Relaxed point defects in Y2Fe3Co (R-3m)

Each is one defect in a periodic cell, named by the atoms that it adds and removes. Nearby atoms may have rearranged, and its site needn't be the most stable one. Unless it was free, the lattice is the bulk crystal's, which may come from another functional.

One Y vacancy (Co8Fe24Y15, net moment 57.9 μB), relaxed in r2SCAN:
47
Lattice="-5.2017 -3.0032 -8.4155 0 -6.0064 8.4155 -5.2017 3.0032 8.4155" pbc="T T T"
Fe -5.202 -7.524 -2.075
Fe -9.117 -0.743 -2.075
Fe -1.286 -0.743 -2.075
Y -5.202 -3.003 -1.189
Y -5.202 -5.903 0.547
Y -7.713 -1.554 0.547
Y -2.691 -1.554 0.547
Fe -7.795 -6.015 2.121
Fe -2.608 -6.015 2.121
Fe -9.107 -3.743 2.121
Fe -6.493 -3.749 2.135
Fe -3.91 -3.749 2.135
Fe -1.296 -3.743 2.121
Fe -5.202 -1.512 2.135
Fe -6.513 0.749 2.121
Fe -3.89 0.749 2.121
Y -5.202 -6.437 3.833
Y -8.176 -1.286 3.833
Y -2.228 -1.286 3.833
Co -5.202 -3.003 4.205
Y -7.76 -4.48 4.699
Y -2.643 -4.48 4.699
Y -5.202 -0.049 4.699
Fe -5.202 -4.506 6.3
Fe -6.503 -2.252 6.3
Fe -3.9 -2.252 6.3
Fe -6.568 -6.679 6.358
Fe -3.835 -6.679 6.358
Fe -9.069 -2.349 6.358
Fe -1.335 -2.349 6.358
Fe -7.702 0.018 6.358
Fe -2.702 0.018 6.358
Y -7.8 -4.503 7.905
Y -2.604 -4.503 7.905
Y -5.202 -0.003 7.905
Co -5.202 -6.006 8.411
Co -7.802 -1.502 8.411
Co -2.601 -1.502 8.411
Y -5.202 -3.003 8.951
Fe -9.106 -5.257 10.406
Fe -1.298 -5.257 10.406
Fe -5.202 1.505 10.406
Y -5.202 -3.003 12.118
Co -7.735 -4.466 12.671
Co -2.669 -4.466 12.671
Co -5.202 -0.078 12.671
Co -5.202 -3.003 16.828

One Fe vacancy (Co8Fe23Y16, net moment 53.4 μB), relaxed in r2SCAN:
47
Lattice="-5.2017 -3.0032 -8.4155 0 -6.0064 8.4155 -5.2017 3.0032 8.4155" pbc="T T T"
Fe -3.908 -2.259 -6.308
Co -5.198 -5.993 -4.209
Y -5.196 -2.995 -3.688
Fe -6.498 -5.24 -2.102
Fe -6.498 -0.766 -2.106
Y -5.196 -3.011 -0.52
Co -7.803 -4.5 0.005
Co -5.198 -0.013 0.001
Y -5.213 -6.014 0.526
Y -7.803 -1.518 0.532
Y -2.601 -1.518 0.49
Fe -2.601 -6.006 2.104
Fe -9.098 -3.742 2.104
Fe -6.508 -3.742 2.104
Fe -3.908 -3.747 2.101
Fe -5.202 -1.502 2.104
Fe 0 -1.502 2.104
Fe -6.495 0.744 2.107
Fe -3.896 0.739 2.104
Fe -1.306 0.739 2.104
Y -5.213 -5.998 3.681
Y -7.803 -1.485 3.718
Y -2.601 -1.485 3.675
Co -2.601 -7.432 4.154
Co -5.205 -2.99 4.207
Co -2.601 1.497 4.203
Y -7.803 -4.501 4.726
Y -2.601 -4.474 4.722
Y -5.207 0.008 4.728
Fe -3.927 -6.67 6.272
Fe -1.274 -6.67 6.272
Fe -5.202 -4.505 6.312
Fe 0 -4.505 6.312
Fe -3.905 -2.237 6.314
Fe -2.601 0 6.312
Fe -3.905 2.237 6.31
Fe -9.129 -2.34 6.351
Fe -6.476 -2.34 6.351
Y -7.803 -4.535 7.901
Y -2.601 -4.508 7.897
Y -5.207 -0.008 7.896
Co -5.205 2.99 8.416
Co -7.803 -1.578 8.47
Y -5.191 -3.011 8.942
Fe -2.601 -3.003 10.519
Fe -6.495 -0.744 10.516
Y -5.191 -2.995 12.097

One Co vacancy (Co7Fe24Y16, net moment 54.8 μB), relaxed in r2SCAN:
47
Lattice="-5.2017 -3.0032 -8.4155 0 -6.0064 8.4155 -5.2017 3.0032 8.4155" pbc="T T T"
Fe -5.202 -4.564 -6.174
Fe -6.554 -2.223 -6.174
Fe -3.85 -2.223 -6.174
Co -2.601 -1.502 -4.208
Y -5.202 -3.003 -3.654
Fe -3.891 -5.254 -2.081
Fe -2.597 -3.013 -2.081
Fe -6.495 -0.743 -2.081
Fe -3.908 -0.743 -2.081
Y -5.202 -3.003 -0.506
Co -2.601 -4.505 0
Co -5.202 0 0
Y -5.202 -6.003 0.528
Y -7.799 -1.503 0.528
Y -2.604 -1.503 0.528
Fe -2.604 -5.996 2.081
Fe -6.497 -3.751 2.095
Fe -3.907 -3.751 2.095
Fe -1.311 -3.756 2.081
Fe -5.202 -1.508 2.095
Fe -6.495 0.743 2.081
Fe -3.908 0.743 2.081
Y -5.202 -5.995 3.695
Y -7.793 -1.507 3.695
Y -2.61 -1.507 3.695
Co -5.202 -3.003 4.208
Co 0 -3.003 4.208
Co -2.601 1.502 4.208
Y -7.793 -4.499 4.721
Y -2.61 -4.499 4.721
Y -5.202 -0.011 4.721
Fe -5.202 -4.498 6.321
Fe -6.497 -2.256 6.321
Fe -3.907 -2.256 6.321
Fe -1.311 -2.25 6.335
Fe -2.604 -0.01 6.335
Y -7.799 -4.503 7.888
Y -2.604 -4.503 7.888
Y -5.202 -0.004 7.888
Co -2.601 -1.502 8.416
Y -5.202 -3.003 8.922
Fe -2.597 -2.993 10.496
Fe -3.891 -0.753 10.496
Y -5.202 -3.003 12.069
Fe -6.554 -3.784 14.589
Fe -3.85 -3.784 14.589
Fe -5.202 -1.442 14.589
